Relaxed structures: R-3m Bi2Te3(0001) on R-3 ZnGeO3(0001)

4 cells of Bi2Te3(0001) on 3 of ZnGeO3(0001), with [11-20] along [10-10]; the film is strained by −2.1% and −2.1% in the plane and +2.5% along its normal. The learned potential PET-MAD placed the film on the substrate, for up to three pairs of terminations. DFT then relaxed up to 6 Å on each side of the interface, with the rest of the substrate held and the rest of the film rigid, and the same atoms of each slab alone.

The interface (24 Bi, 24 Ge, 72 O, 36 Te and 24 Zn atoms), relaxed in r2SCAN+rVV10:
180
Lattice="0 8.6005 0 -7.4482 -4.3002 0 0 0 64" pbc="T T F"
Zn -4.964 -0.001 7.715
Zn -7.447 4.299 7.715
Zn -2.481 4.299 7.715
O -5.872 -1.62 7.994
O -3.107 0.025 7.991
O -5.917 1.595 7.991
O -0.952 1.595 7.991
O -3.389 2.681 7.994
O -5.59 4.325 7.991
O -0.625 4.325 7.991
O -3.434 5.895 7.991
O -0.906 6.981 7.994
Ge -2.483 -1.434 8.95
Ge -4.966 2.866 8.95
Ge -0.001 2.866 8.95
Ge -4.966 -2.868 9.108
Ge -2.483 1.432 9.108
Ge 0 5.733 9.108
O -6.582 -2.705 10.101
O -4.015 -1.551 10.102
O -6.782 -0.047 10.102
O -1.817 -0.047 10.102
O -4.099 1.595 10.101
O -6.498 2.75 10.102
O -1.532 2.75 10.102
O -4.3 4.253 10.102
O -1.616 5.896 10.101
Zn -4.965 -0.001 10.922
Zn -2.482 4.299 10.922
Zn 0.001 8.599 10.922
Zn -2.483 -1.433 11.817
Zn -4.965 2.867 11.817
Zn 0 2.867 11.817
O -5.615 -1.367 12.604
O -3.457 0.121 12.604
O -5.824 1.246 12.604
O -0.859 1.246 12.604
O -3.132 2.933 12.604
O -5.94 4.421 12.604
O -0.974 4.421 12.604
O -3.342 5.546 12.604
O -0.65 7.234 12.604
Ge -4.965 -2.867 13.512
Ge -2.483 1.433 13.512
Ge 0 5.734 13.512
Ge -4.965 0 13.809
Ge 0 0 13.809
Ge -2.483 4.3 13.809
O -6.474 -2.988 14.718
O -4.316 -1.5 14.718
O -6.589 0.187 14.718
O -1.624 0.187 14.718
O -3.991 1.313 14.718
O -6.798 2.8 14.718
O -1.833 2.8 14.718
O -4.107 4.487 14.718
O -1.509 5.613 14.718
Zn -2.483 -1.433 15.495
Zn -4.965 2.867 15.495
Zn 0 2.867 15.495
Zn -4.965 -2.867 16.423
Zn -2.483 1.433 16.423
Zn 0 5.734 16.423
O -5.94 -1.313 17.2
O -3.342 -0.187 17.2
O -5.615 1.5 17.2
O -0.65 1.5 17.2
O -3.457 2.988 17.2
O -5.824 4.113 17.2
O -0.859 4.113 17.2
O -3.132 5.8 17.2
O -0.974 7.288 17.2
Ge -4.965 0 18.108
Ge 0 0 18.108
Ge -2.483 4.3 18.108
Ge -2.483 -1.433 18.405
Ge -4.965 2.867 18.405
Ge 0 2.867 18.405
O -6.798 -2.933 19.314
O -4.107 -1.246 19.314
O -6.474 -0.121 19.314
O -1.509 -0.121 19.314
O -4.316 1.367 19.314
O -6.589 3.054 19.314
O -1.624 3.054 19.314
O -3.991 4.179 19.314
O -1.833 5.667 19.314
Zn -4.97 -2.862 20.08
Zn -2.477 1.435 20.082
Zn -0.002 5.728 20.081
Zn -4.961 0.011 21.012
Zn -7.444 4.29 21.015
Zn -2.497 4.299 21.014
O -5.831 -1.605 21.786
O -3.145 0.04 21.835
O -5.918 1.563 21.821
O -0.963 1.551 21.787
O -3.364 2.694 21.822
O -5.62 4.341 21.817
O -0.663 4.355 21.788
O -3.431 5.859 21.832
O -0.88 7 21.832
Ge -2.485 -1.434 22.828
Ge -4.968 2.868 22.821
Ge -0.003 2.866 22.765
Ge -4.968 -2.864 22.955
Ge -2.482 1.431 22.96
Ge -0.007 5.733 22.958
O -6.556 -2.678 23.883
O -4.032 -1.584 23.938
O -6.821 -0.037 23.887
O -1.84 -0.021 23.94
O -4.054 1.619 23.942
O -6.507 2.701 23.937
O -1.527 2.713 23.89
O -4.345 4.283 23.938
O -1.583 5.901 23.942
Zn -4.977 0.012 24.311
Zn -7.435 4.302 24.34
Zn -2.493 4.285 24.33
Te -6.332 -3.578 26.981
Te -2.593 -1.396 26.978
Te -6.285 0.752 26.975
Te -2.612 2.927 26.984
Bi -1.322 0.72 28.745
Bi -5.083 2.905 28.719
Bi -1.389 5.054 28.747
Bi -5.048 -1.343 28.754
Te -3.849 0.74 30.824
Te -0.11 2.907 30.843
Te -3.812 5.05 30.827
Te -0.113 7.226 30.83
Bi -6.311 -3.535 32.913
Bi -2.587 -1.385 32.913
Bi -6.311 0.765 32.913
Bi -2.587 2.915 32.913
Te -5.071 -1.388 34.681
Te -1.347 0.762 34.681
Te -5.071 2.913 34.681
Te -1.347 5.063 34.681
Te -3.828 0.765 37.768
Te -0.104 2.915 37.768
Te -3.828 5.065 37.768
Te -0.104 7.215 37.768
Bi -6.309 -3.534 39.533
Bi -2.585 -1.384 39.533
Bi -6.309 0.766 39.533
Bi -2.585 2.916 39.533
Te -5.067 -1.386 41.618
Te -1.343 0.764 41.618
Te -5.067 2.914 41.618
Te -1.343 5.064 41.618
Bi -3.828 0.765 43.701
Bi -0.104 2.915 43.701
Bi -3.828 5.065 43.701
Bi -0.104 7.215 43.701
Te -6.312 -3.538 45.469
Te -2.588 -1.388 45.469
Te -6.312 0.762 45.469
Te -2.588 2.913 45.469
Te -5.069 -1.385 48.556
Te -1.345 0.765 48.556
Te -5.069 2.915 48.556
Te -1.345 5.065 48.556
Bi -3.826 0.766 50.321
Bi -0.102 2.916 50.321
Bi -3.826 5.066 50.321
Bi -0.102 7.216 50.321
Te -6.307 -3.535 52.4
Te -2.583 -1.385 52.4
Te -6.307 0.766 52.4
Te -2.583 2.916 52.4
Bi -5.064 -1.384 54.505
Bi -1.34 0.766 54.505
Bi -5.064 2.917 54.505
Bi -1.34 5.067 54.505
Te -3.823 0.764 56.26
Te -0.099 2.914 56.26
Te -3.823 5.064 56.26
Te -0.099 7.214 56.26

The strained slab of R-3m Bi2Te3(0001) alone (24 Bi and 36 Te atoms), relaxed in r2SCAN+rVV10:
60
Lattice="0 8.6005 0 -7.4482 -4.3002 0 0 0 43.2" pbc="T T F"
Te -6.318 -3.542 6.958
Te -2.594 -1.392 6.958
Te -6.318 0.758 6.958
Te -2.594 2.908 6.958
Bi -5.076 -1.393 8.712
Bi -1.352 0.757 8.712
Bi -5.076 2.907 8.712
Bi -1.352 5.057 8.712
Te -3.836 0.756 10.816
Te -0.112 2.906 10.816
Te -3.836 5.057 10.816
Te -0.112 7.207 10.816
Bi -6.319 -3.544 12.895
Bi -2.595 -1.394 12.895
Bi -6.319 0.756 12.895
Bi -2.595 2.906 12.895
Te -5.079 -1.397 14.663
Te -1.355 0.754 14.663
Te -5.079 2.904 14.663
Te -1.355 5.054 14.663
Te -3.836 0.756 17.75
Te -0.112 2.906 17.75
Te -3.836 5.056 17.75
Te -0.112 7.206 17.75
Bi -6.317 -3.543 19.515
Bi -2.593 -1.393 19.515
Bi -6.317 0.757 19.515
Bi -2.593 2.907 19.515
Te -5.075 -1.395 21.6
Te -1.351 0.755 21.6
Te -5.075 2.905 21.6
Te -1.351 5.055 21.6
Bi -3.836 0.756 23.683
Bi -0.112 2.906 23.683
Bi -3.836 5.056 23.683
Bi -0.112 7.206 23.683
Te -6.32 -3.547 25.451
Te -2.596 -1.397 25.451
Te -6.32 0.754 25.451
Te -2.596 2.904 25.451
Te -5.077 -1.394 28.537
Te -1.353 0.756 28.537
Te -5.077 2.906 28.537
Te -1.353 5.056 28.537
Bi -3.834 0.757 30.303
Bi -0.11 2.907 30.303
Bi -3.834 5.057 30.303
Bi -0.11 7.207 30.303
Te -6.315 -3.544 32.382
Te -2.591 -1.393 32.382
Te -6.315 0.757 32.382
Te -2.591 2.907 32.382
Bi -5.072 -1.393 34.486
Bi -1.348 0.757 34.486
Bi -5.072 2.908 34.486
Bi -1.348 5.058 34.486
Te -3.831 0.755 36.242
Te -0.107 2.905 36.242
Te -3.831 5.055 36.242
Te -0.107 7.205 36.242
